Relaxed crystal structures

Ca2IrZn3 (R-3m), relaxed in r2SCAN+rVV10:
{"group": "R-3m", "cell": {"a": 5.362, "c": 13.102}, "sites": [["Ca", "6c", 0, 0, 0.3716], ["Ir", "3a", 0, 0, 0], ["Zn", "9d", 0.5, 0, 0.5]]}

CaGe2 (R-3m), relaxed in r2SCAN+rVV10:
{"group": "R-3m", "cell": {"a": 3.986, "c": 30.222}, "sites": [["Ca", "6c", 0, 0, 0.0807], ["Ge", "6c", 0, 0, 0.1848], ["Ge", "6c", 0, 0, 0.3502]]}

CaC6 (R-3m), relaxed in r2SCAN+rVV10:
{"group": "R-3m", "cell": {"a": 4.327, "c": 13.31}, "sites": [["Ca", "3a", 0, 0, 0], ["C", "18g", 0.3332, 0, 0.5]]}

CaC4 (R-3m), relaxed in r2SCAN+rVV10:
{"group": "R-3m", "cell": {"a": 4.317, "c": 35.897}, "sites": [["Ca", "3a", 0, 0, 0], ["Ca", "6c", 0, 0, 0.2088], ["C", "36i", 0.3334, 0, 0.0618]]}

CaC3 (R-3m), relaxed in r2SCAN+rVV10:
{"group": "R-3m", "cell": {"a": 4.311, "c": 45.3}, "sites": [["Ca", "3a", 0, 0, 0], ["Ca", "6c", 0, 0, 0.2344], ["Ca", "3b", 0, 0, 0.5], ["C", "36i", 0.3334, 0, 0.049]]}

Ca2C6S (R-3m), relaxed in r2SCAN+rVV10:
{"group": "R-3m", "cell": {"a": 4.304, "c": 44.742}, "sites": [["Ca", "3a", 0, 0, 0], ["Ca", "6c", 0, 0, 0.2339], ["Ca", "3b", 0, 0, 0.5], ["S", "6c", 0, 0, 0.1319], ["C", "36i", 0.3331, 0, 0.0498]]}

Ca2C6S (R-3m), relaxed in r2SCAN+rVV10:
{"group": "R-3m", "cell": {"a": 4.294, "c": 46.512}, "sites": [["Ca", "3a", 0, 0, 0], ["Ca", "6c", 0, 0, 0.4288], ["Ca", "3b", 0, 0, 0.5], ["S", "6c", 0, 0, 0.1304], ["C", "36i", 0.3332, 0.0001, 0.0481]]}

Ca4Ni3C8 (R-3m), no spin, relaxed in r2SCAN+rVV10:
{"group": "R-3m", "cell": {"a": 4.89, "c": 40.234}, "sites": [["Ca", "6c", 0, 0, 0.0564], ["Ca", "6c", 0, 0, 0.4594], ["Ni", "9d", 0.5, 0, 0.5], ["C", "6c", 0, 0, 0.3333], ["C", "18h", 0.1673, 0.8327, 0]]}

CaNbN2 (R-3m), relaxed in r2SCAN+rVV10:
{"group": "R-3m", "cell": {"a": 3.166, "c": 16.611}, "sites": [["Ca", "3a", 0, 0, 0], ["Nb", "3b", 0, 0, 0.5], ["N", "6c", 0, 0, 0.2384]]}

Ca2C6P (R-3m), relaxed in r2SCAN+rVV10:
{"group": "R-3m", "cell": {"a": 4.307, "c": 45.928}, "sites": [["Ca", "3a", 0, 0, 0], ["Ca", "6c", 0, 0, 0.2296], ["Ca", "3b", 0, 0, 0.5], ["P", "6c", 0, 0, 0.1306], ["C", "36i", 0.3333, -0.0001, 0.0486]]}
